Relaxed surfaces of La2TiO5 (Pnma)

Miller indices refer to the conventional cell with roughly a = 11.0 Å, b = 3.9 Å, c = 11.4 Å. A slab's termination, or an adsorbate's site, needn't be the most stable one. Unless it was free, the lattice is the bulk crystal's, which may come from another functional.

A (210) slab with O4 beyond the crystal's formula (La32O84Ti16), relaxed in r2SCAN:
132
Lattice="11.4311 0 0 0 13.5493 0 0 0 30.5356" pbc="T T F"
O 2.379 1.469 8.25
O 1.918 2.639 8.31
O 2.967 4.074 9.427
O 2.799 10.931 9.407
O 6.023 10.505 9.723
O 11.046 3.732 9.771
O 7.181 3.946 9.776
O 9.985 10.725 9.756
O 4.586 0.655 9.936
O 1.14 7.416 9.87
O 9.155 0.132 9.976
O 8.006 6.908 9.977
Ti 1.344 3.487 10.264
La 3.157 6.428 10.337
Ti 4.293 10.339 10.278
La 2.519 13.212 10.295
La 5.098 2.919 10.408
La 0.686 9.705 10.375
La 8.205 9.328 10.547
La 8.958 2.54 10.581
La 10.674 6.167 10.599
La 6.467 12.924 10.625
Ti 7.261 5.525 10.817
Ti 9.896 12.292 10.804
O 5.331 5.379 11.039
O 3.83 8.739 11.019
O 0.383 12.147 11.05
O 1.699 1.968 11.141
O 10.255 8.403 11.35
O 6.911 1.612 11.383
O 1.423 4.945 11.429
O 8.877 4.764 11.507
O 8.271 11.531 11.492
O 4.315 11.708 11.498
O 4.554 2.938 12.75
O 3.077 6.489 12.666
O 1.172 9.718 12.73
O 2.647 13.274 12.678
O 7.153 6.269 12.822
O 9.988 13.053 12.827
O 9.437 2.426 13.029
O 11.04 6.047 12.977
O 7.711 9.196 12.998
O 6.113 12.828 13.011
Ti 1.442 5.783 13.335
Ti 4.267 12.564 13.357
La 2.447 1.985 13.485
La 5.053 5.217 13.549
La 3.265 8.767 13.457
La 0.669 11.998 13.548
La 10.72 8.416 13.738
La 6.433 1.632 13.77
La 8.186 11.583 13.848
La 8.97 4.807 13.85
Ti 9.952 1.029 14.014
Ti 7.198 7.811 13.997
O 0.37 0.81 14.3
O 1.872 4.336 14.271
O 5.341 7.595 14.267
O 3.818 11.115 14.283
O 1.417 7.268 14.548
O 10.271 10.665 14.538
O 4.299 0.496 14.587
O 6.883 3.891 14.554
O 8.34 0.306 14.689
O 8.818 7.086 14.658
O 3.091 8.808 15.847
O 2.613 2.028 15.877
O 7.132 8.618 15.949
O 10.014 1.846 15.988
O 4.548 5.223 15.982
O 1.16 11.998 15.997
O 11.061 8.304 16.235
O 6.091 1.519 16.269
O 9.56 4.777 16.264
O 7.613 11.548 16.253
Ti 4.234 1.303 16.538
Ti 1.479 8.085 16.522
La 2.461 4.307 16.685
La 3.245 11.08 16.688
La 0.711 0.698 16.798
La 4.998 7.482 16.766
La 6.378 3.897 16.986
La 10.762 10.666 16.988
La 8.166 0.347 17.079
La 8.984 7.129 17.05
Ti 9.989 3.331 17.201
Ti 7.164 10.099 17.178
O 1.994 6.688 17.507
O 5.318 9.836 17.525
O 3.72 13.467 17.538
O 0.391 3.067 17.559
O 4.278 2.845 17.713
O 1.443 9.61 17.708
O 6.878 6.175 17.786
O 10.259 12.945 17.806
O 8.354 2.625 17.869
O 8.784 9.39 17.858
O 2.554 4.35 19.028
O 7.116 10.956 19.038
O 3.16 11.133 19.043
O 10.008 4.169 19.107
O 1.176 0.711 19.186
O 4.52 7.502 19.152
O 9.732 7.146 19.394
O 7.601 0.375 19.516
O 6.1 3.734 19.497
O 11.048 10.516 19.486
Ti 4.17 3.589 19.719
Ti 1.535 10.371 19.732
La 0.757 2.947 19.937
La 4.965 9.739 19.911
La 2.473 6.574 19.954
La 3.226 13.335 19.988
La 6.333 6.195 20.128
La 8.274 2.686 20.199
La 8.912 9.451 20.24
La 10.745 12.958 20.161
Ti 10.087 5.627 20.271
Ti 7.138 12.324 20.258
O 3.425 2.206 20.558
O 6.845 8.459 20.599
O 2.276 8.982 20.56
O 10.291 1.698 20.665
O 4.25 5.168 20.759
O 0.385 5.382 20.765
O 1.446 11.938 20.78
O 5.408 12.159 20.813
O 8.464 5.04 21.108
O 8.632 11.732 21.128
O 9.513 6.475 22.226
O 9.052 7.645 22.286

A (210) slab with O8 beyond the crystal's formula (La24O68Ti12), relaxed in r2SCAN:
104
Lattice="11.4311 0 0 0 13.5493 0 0 0 27.1442" pbc="T T F"
O 9.968 4.184 8.127
O 11.181 3.717 8.22
O 4.322 3.775 8.712
O 9.787 5.319 8.78
O 2.798 6.275 9.251
O 11.304 11.629 9.422
O 2.914 13.253 9.435
O 11.134 13.058 9.463
O 4.699 9.566 9.585
Ti 4.283 5.251 9.68
O 7.091 12.955 9.716
O 6.062 5.847 9.848
O 9.18 9.221 9.929
La 3.451 2.056 10.02
O 8.015 2.31 9.953
O 1.175 2.656 10.068
La 2.705 8.53 10.168
Ti 1.534 12.434 10.211
La 4.953 11.829 10.301
La 0.976 5.019 10.368
La 8.837 11.539 10.44
La 10.502 1.733 10.487
La 6.404 8.291 10.495
La 7.915 4.601 10.609
O 2.336 10.894 10.74
Ti 7.217 0.925 10.797
O 0.246 7.381 10.751
O 5.321 0.867 10.998
Ti 9.949 8.01 10.961
O 3.509 4.353 11.105
O 10.213 3.95 11.237
O 8.574 6.825 11.21
O 6.817 10.572 11.251
O 4.346 7.424 11.371
O 8.854 0.196 11.457
O 1.324 13.159 11.862
O 2.97 1.854 12.463
O 2.53 8.727 12.586
O 4.549 11.95 12.648
O 1.149 5.165 12.72
O 10.037 8.566 12.718
O 11.08 1.511 12.816
O 7.125 1.692 12.798
O 9.35 11.362 12.764
O 7.651 4.678 12.993
O 6.205 8.226 12.963
Ti 4.259 8.023 13.146
Ti 1.475 1.063 13.157
La 2.425 11.078 13.296
La 3.237 4.209 13.408
La 4.985 0.655 13.485
La 0.736 7.411 13.529
La 10.695 3.86 13.615
La 8.194 7.062 13.736
La 6.446 10.616 13.659
La 9.006 0.193 13.848
Ti 7.172 3.248 13.998
Ti 9.956 10.207 13.988
O 5.226 3.045 14.181
O 3.78 6.593 14.151
O 4.306 9.578 14.346
O 0.351 9.76 14.328
O 1.394 2.705 14.426
O 10.283 6.105 14.424
O 2.082 13.458 14.38
O 6.882 12.87 14.496
O 8.901 2.544 14.558
O 8.462 9.417 14.681
O 10.107 11.661 15.282
O 2.577 11.074 15.687
O 7.085 3.847 15.773
O 4.614 0.699 15.893
O 2.857 4.446 15.934
O 1.218 7.321 15.907
O 7.922 6.917 16.039
O 6.11 10.404 16.146
Ti 1.483 3.261 16.183
Ti 4.214 10.346 16.347
O 9.095 0.377 16.404
O 11.185 3.89 16.393
La 3.516 6.669 16.535
La 5.027 2.98 16.65
La 0.929 9.538 16.657
La 2.594 13.281 16.705
La 10.455 6.252 16.777
La 6.478 12.991 16.843
Ti 9.897 12.386 16.933
La 8.726 2.74 16.976
O 10.256 8.615 17.076
La 7.98 9.215 17.124
O 2.251 2.049 17.215
O 3.416 8.961 17.191
O 5.369 5.423 17.296
O 4.34 11.865 17.428
Ti 7.148 6.02 17.465
O 6.732 1.704 17.559
O 8.517 11.567 17.709
O 0.297 11.762 17.681
O 0.127 13.191 17.722
O 8.633 4.996 17.893
O 1.644 5.952 18.364
O 7.109 7.496 18.432
O 0.25 7.553 18.925
O 1.463 7.087 19.017

A (210) slab with O8 beyond the crystal's formula (La24O68Ti12), relaxed in r2SCAN:
104
Lattice="11.4311 0 0 0 13.5493 0 0 0 27.1442" pbc="T T F"
O 9.903 4.261 8.141
O 11.089 3.723 8.26
O 4.318 3.783 8.709
O 9.776 5.404 8.801
O 2.792 6.276 9.255
O 11.298 11.644 9.42
O 11.158 13.067 9.428
O 2.927 13.251 9.438
O 4.695 9.566 9.592
Ti 4.282 5.255 9.68
O 7.091 12.953 9.723
O 6.061 5.856 9.844
O 9.193 9.227 9.928
La 3.451 2.062 10.024
O 8.008 2.316 9.956
O 1.186 2.654 10.106
La 2.698 8.526 10.172
Ti 1.542 12.439 10.21
La 4.954 11.832 10.304
La 0.966 5.009 10.36
La 8.828 11.536 10.446
La 10.511 1.749 10.481
La 6.398 8.286 10.498
La 7.918 4.611 10.601
O 2.329 10.893 10.74
Ti 7.222 0.929 10.803
O 0.247 7.383 10.76
O 5.326 0.865 11.001
Ti 9.949 8.01 10.963
O 3.524 4.354 11.109
O 10.21 3.957 11.238
O 8.565 6.835 11.215
O 6.819 10.569 11.254
O 8.866 0.198 11.45
O 4.342 7.419 11.375
O 1.32 13.166 11.854
O 2.98 1.851 12.471
O 2.53 8.728 12.588
O 4.545 11.951 12.648
O 1.149 5.164 12.719
O 10.036 8.566 12.72
O 11.081 1.514 12.818
O 7.133 1.686 12.795
O 9.357 11.365 12.768
O 7.652 4.677 12.988
O 6.198 8.228 12.966
Ti 4.256 8.021 13.149
Ti 1.475 1.069 13.155
La 2.419 11.077 13.301
La 3.238 4.21 13.406
La 4.988 0.655 13.481
La 0.734 7.407 13.527
La 10.697 3.863 13.617
La 8.193 7.061 13.738
La 6.443 10.616 13.663
La 9.013 0.194 13.843
Ti 7.175 3.25 13.995
Ti 9.956 10.202 13.989
O 5.234 3.043 14.178
O 3.779 6.593 14.156
O 4.299 9.585 14.349
O 0.35 9.757 14.326
O 1.395 2.704 14.424
O 10.282 6.107 14.426
O 2.074 13.455 14.376
O 6.886 12.869 14.496
O 8.901 2.543 14.556
O 8.451 9.419 14.673
O 10.111 11.654 15.29
O 2.565 11.073 15.695
O 7.09 3.852 15.769
O 4.613 0.701 15.89
O 2.866 4.436 15.93
O 1.221 7.314 15.906
O 7.907 6.917 16.035
O 6.105 10.405 16.143
Ti 1.482 3.261 16.181
Ti 4.209 10.341 16.341
O 9.103 0.378 16.404
O 11.184 3.888 16.384
La 3.513 6.66 16.543
La 5.033 2.985 16.646
La 0.92 9.522 16.664
La 2.603 13.284 16.699
La 10.465 6.262 16.784
La 6.478 12.988 16.84
Ti 9.889 12.381 16.934
La 8.733 2.744 16.972
O 10.245 8.617 17.039
La 7.98 9.208 17.12
O 2.239 2.044 17.216
O 3.423 8.955 17.188
O 5.37 5.415 17.301
O 4.34 11.867 17.421
Ti 7.149 6.016 17.464
O 6.736 1.705 17.552
O 8.504 11.569 17.706
O 0.273 11.753 17.716
O 0.134 13.176 17.724
O 8.639 4.995 17.889
O 1.655 5.867 18.343
O 7.113 7.488 18.435
O 0.342 7.547 18.884
O 1.528 7.01 19.003

A (210) slab with O4 beyond the crystal's formula (La32O84Ti16), relaxed in r2SCAN:
132
Lattice="11.4311 0 0 0 13.5493 0 0 0 29.8924" pbc="T T F"
O 4.257 3.683 8.473
O 2.802 6.29 8.984
O 2.954 13.179 9.097
O 10.365 5.988 9.306
O 11.144 12.773 9.347
O 9.897 4.667 9.435
Ti 4.246 5.196 9.377
O 7.184 12.898 9.416
O 6.005 5.827 9.55
O 4.635 9.632 9.456
O 8.022 2.29 9.66
O 1.119 2.758 9.711
O 9.371 9.12 9.724
La 3.336 1.988 9.829
Ti 1.459 12.536 9.916
La 2.641 8.563 9.99
La 5.024 11.882 9.999
La 1.077 5.074 10.14
La 10.709 1.487 10.192
La 8.951 11.492 10.236
La 6.359 8.257 10.305
Ti 7.272 0.887 10.468
La 7.63 4.51 10.48
O 1.939 10.928 10.602
O 5.387 0.831 10.731
O 0.424 7.491 10.74
Ti 9.963 7.776 10.674
O 10.11 4.147 10.855
O 3.531 4.359 10.859
O 6.922 10.555 10.999
O 8.387 6.793 11.058
O 8.885 0.149 11.183
O 4.312 7.389 11.16
O 1.347 0.187 11.277
O 3.059 1.913 12.331
O 4.555 11.958 12.346
O 2.58 8.759 12.381
O 7.186 1.807 12.518
O 1.137 5.103 12.528
O 10 8.459 12.469
O 11.037 1.652 12.564
O 6.166 8.231 12.724
O 9.458 11.43 12.695
O 7.576 4.685 12.864
Ti 4.254 7.985 12.925
Ti 1.452 1.214 12.959
La 2.447 11.031 13.057
La 5.059 0.669 13.209
La 3.273 4.187 13.2
La 0.732 7.411 13.249
La 6.443 10.641 13.36
La 8.972 0.288 13.532
La 10.738 3.865 13.541
La 8.181 7.03 13.513
Ti 9.951 10.087 13.741
Ti 7.172 3.248 13.857
O 3.72 6.587 13.925
O 5.313 2.99 14.022
O 0.367 9.782 13.959
O 1.846 13.36 13.979
O 4.329 9.619 14.139
O 10.269 6.109 14.227
O 6.894 12.921 14.192
O 1.409 2.702 14.297
O 8.352 9.301 14.297
O 8.847 2.528 14.416
O 2.584 11.022 15.477
O 3.079 4.249 15.595
O 10.022 10.847 15.596
O 4.537 0.629 15.7
O 1.162 7.441 15.665
O 7.102 3.93 15.754
O 9.585 0.189 15.914
O 11.064 3.767 15.934
O 6.118 10.559 15.87
O 7.711 6.963 15.968
Ti 4.259 10.301 16.035
Ti 1.48 3.462 16.151
La 3.25 6.52 16.38
La 0.693 9.684 16.351
La 2.459 13.261 16.361
La 4.988 2.909 16.532
La 10.699 6.138 16.643
La 8.158 9.362 16.692
La 6.372 12.88 16.683
La 8.984 2.519 16.836
Ti 9.979 12.335 16.934
Ti 7.177 5.565 16.968
O 3.855 8.864 17.029
O 1.973 2.119 17.198
O 5.265 5.318 17.169
O 0.394 11.897 17.328
O 1.431 5.09 17.424
O 10.294 8.446 17.364
O 4.245 11.742 17.375
O 6.876 1.591 17.546
O 8.851 4.791 17.511
O 8.372 11.636 17.562
O 10.084 13.362 18.615
O 7.119 6.16 18.733
O 2.547 13.4 18.709
O 3.044 6.756 18.835
O 4.509 2.994 18.894
O 7.9 9.19 19.033
O 1.321 9.402 19.037
Ti 1.468 5.774 19.219
O 11.007 6.058 19.152
O 6.044 12.718 19.162
O 9.492 2.622 19.29
La 3.801 9.039 19.413
Ti 4.159 12.662 19.424
La 5.072 5.292 19.588
La 2.48 2.057 19.657
La 0.723 12.062 19.7
La 10.354 8.476 19.752
La 6.407 1.667 19.893
La 8.79 4.986 19.903
Ti 9.972 1.013 19.976
La 8.095 11.561 20.064
O 2.06 4.429 20.168
O 10.312 10.791 20.182
O 3.409 11.259 20.233
O 5.426 7.722 20.343
O 6.796 3.917 20.436
O 4.247 0.651 20.477
O 0.287 0.776 20.545
Ti 7.185 8.353 20.515
O 1.535 8.883 20.458
O 1.066 7.561 20.587
O 8.477 0.371 20.795
O 8.629 7.259 20.908
O 7.174 9.866 21.419

A (210) slab with O6 beyond the crystal's formula (La24O66Ti12), relaxed in r2SCAN:
102
Lattice="11.4311 0 0 0 13.5493 0 0 0 27.1442" pbc="T T F"
O 11.35 3.52 8.712
O 4.391 3.804 8.702
O 0.861 2.481 8.904
O 2.798 6.276 9.253
O 4.711 9.582 9.536
O 11.314 11.626 9.456
O 2.867 13.319 9.485
O 11.074 13.077 9.611
Ti 4.314 5.275 9.673
O 7.08 12.978 9.704
O 6.089 5.868 9.837
O 9.109 9.214 9.94
La 3.612 2.046 9.992
O 7.934 2.318 9.955
La 2.732 8.567 10.138
Ti 1.498 12.446 10.25
La 4.934 11.824 10.301
La 10.365 1.768 10.416
O 1.262 2.526 10.372
La 0.991 5.11 10.355
La 8.872 11.573 10.42
La 6.442 8.326 10.453
La 7.846 4.57 10.729
O 0.206 7.365 10.652
O 2.365 10.906 10.713
Ti 7.185 0.914 10.811
O 5.297 0.832 11.028
Ti 9.929 8.02 10.959
O 3.56 4.352 11.093
O 8.593 6.8 11.196
O 6.798 10.599 11.223
O 10.11 3.974 11.3
O 4.376 7.458 11.319
O 8.809 0.22 11.474
O 1.331 13.047 11.965
O 2.942 1.851 12.424
O 2.541 8.71 12.569
O 1.149 5.174 12.685
O 10.047 8.56 12.714
O 9.291 11.327 12.742
O 4.553 11.93 12.663
O 11.086 1.504 12.787
O 7.084 1.751 12.801
O 6.248 8.239 12.916
Ti 1.468 1.032 13.135
O 7.557 4.721 13.06
Ti 4.297 8.02 13.104
La 2.419 11.07 13.288
La 3.228 4.186 13.395
La 4.95 0.638 13.531
La 10.693 3.84 13.589
La 0.738 7.43 13.555
La 6.482 10.633 13.614
La 8.203 7.085 13.749
La 9.012 0.201 13.856
Ti 7.134 3.251 14.04
Ti 9.963 10.239 14.009
O 3.874 6.549 14.084
O 5.183 3.031 14.228
O 4.348 9.52 14.343
O 1.384 2.711 14.43
O 0.345 9.767 14.357
O 2.14 13.493 14.402
O 10.282 6.096 14.459
O 6.878 12.89 14.481
O 8.89 2.561 14.575
O 8.489 9.42 14.72
O 10.1 11.773 15.179
O 2.622 11.051 15.67
O 7.055 3.813 15.825
O 1.321 7.297 15.844
O 4.633 0.672 15.921
O 2.838 4.471 15.948
O 7.871 6.918 16.051
O 6.134 10.439 16.116
Ti 1.502 3.251 16.185
Ti 4.246 10.357 16.334
O 9.066 0.365 16.431
La 3.585 6.701 16.415
O 11.225 3.906 16.492
La 4.989 2.945 16.692
La 1.066 9.503 16.729
La 2.559 13.248 16.724
La 10.44 6.161 16.789
O 10.169 8.745 16.772
La 6.497 12.996 16.844
Ti 9.933 12.374 16.895
La 8.699 2.704 17.006
O 2.322 2.057 17.204
O 3.497 8.953 17.19
La 7.819 9.225 17.152
O 5.342 5.402 17.307
O 4.351 11.842 17.44
Ti 7.117 5.996 17.471
O 0.357 11.743 17.533
O 6.72 1.689 17.608
O 8.564 11.501 17.659
O 0.118 13.194 17.688
O 8.633 4.995 17.891
O 10.57 8.79 18.24
O 7.04 7.467 18.442
O 0.081 7.751 18.432

A (210) slab with O6 beyond the crystal's formula (La24O66Ti12), relaxed in r2SCAN:
102
Lattice="11.4311 0 0 0 13.5493 0 0 0 26.7339" pbc="T T F"
O 0.064 5.529 8.63
O 2.914 1.872 9.075
O 5.82 7.084 9.095
O 2.823 8.638 9.082
O 11.333 0.293 9.169
O 11.028 1.736 9.273
O 6.128 8.516 9.265
O 7.12 1.67 9.475
O 1.167 5.085 9.482
O 9.959 8.477 9.457
O 4.632 11.871 9.61
O 8.055 4.59 9.714
O 9.031 11.38 9.72
Ti 1.47 1.248 9.936
Ti 4.261 7.993 9.93
La 0.642 7.472 10.023
La 4.982 0.602 10.107
La 3.245 4.092 10.089
La 2.591 10.906 10.056
La 8.942 0.268 10.233
La 8.199 7.048 10.221
La 10.528 3.988 10.272
La 6.544 10.716 10.348
Ti 7.236 3.219 10.514
Ti 9.878 10.019 10.517
O 5.283 3.119 10.729
O 3.613 6.481 10.712
O 0.389 9.896 10.7
O 2.178 13.312 10.726
O 10.223 6.15 11.147
O 6.895 12.916 11.093
O 8.841 2.466 11.211
O 1.435 2.583 11.214
O 8.297 9.23 11.243
O 4.317 9.309 11.24
O 4.565 0.692 12.449
O 3.068 4.22 12.385
O 1.155 7.469 12.431
O 2.661 10.98 12.384
O 7.118 3.965 12.523
O 10.014 10.758 12.525
O 9.543 0.153 12.633
O 7.558 6.923 12.613
O 11.03 3.754 12.728
O 6.125 10.543 12.733
Ti 1.432 3.513 13.079
La 3.238 6.555 13.138
Ti 4.288 10.287 13.091
La 0.677 9.697 13.245
La 2.466 13.296 13.165
La 5.019 2.925 13.266
La 10.754 6.131 13.488
La 6.412 12.903 13.468
La 8.965 2.532 13.569
Ti 7.143 5.541 13.643
La 8.193 9.273 13.596
Ti 10 12.315 13.655
O 5.306 5.285 14.001
O 0.401 12.074 14.006
O 1.888 2.125 14.101
O 3.873 8.905 14.121
O 1.417 5.07 14.209
O 4.313 11.863 14.21
O 6.866 1.587 14.285
O 10.276 8.358 14.303
O 8.363 11.608 14.349
O 8.77 4.848 14.35
O 7.115 6.519 15.494
O 3.134 6.598 15.49
O 9.997 13.244 15.52
O 2.59 13.362 15.523
O 4.536 2.911 15.641
O 1.208 9.678 15.587
O 9.253 2.516 16.007
O 11.042 5.932 16.034
O 7.818 9.346 16.022
O 6.148 12.708 16.005
Ti 1.553 5.809 16.216
Ti 4.195 12.609 16.219
La 4.888 5.112 16.386
La 2.489 2.01 16.501
La 3.232 8.78 16.513
La 0.903 11.84 16.461
La 6.449 1.677 16.627
La 8.186 11.736 16.645
La 8.84 4.922 16.678
La 10.789 8.356 16.711
Ti 9.961 1.031 16.798
Ti 7.17 7.835 16.804
O 2.4 4.448 17.014
O 3.377 11.238 17.02
O 6.799 3.957 17.123
O 4.311 0.609 17.259
O 1.472 7.35 17.277
O 10.264 10.743 17.252
O 0.403 0.543 17.461
O 5.303 7.312 17.469
O 0.098 1.985 17.565
O 5.611 8.744 17.639
O 8.517 0.406 17.659
O 8.608 7.19 17.652
O 11.367 10.298 18.104
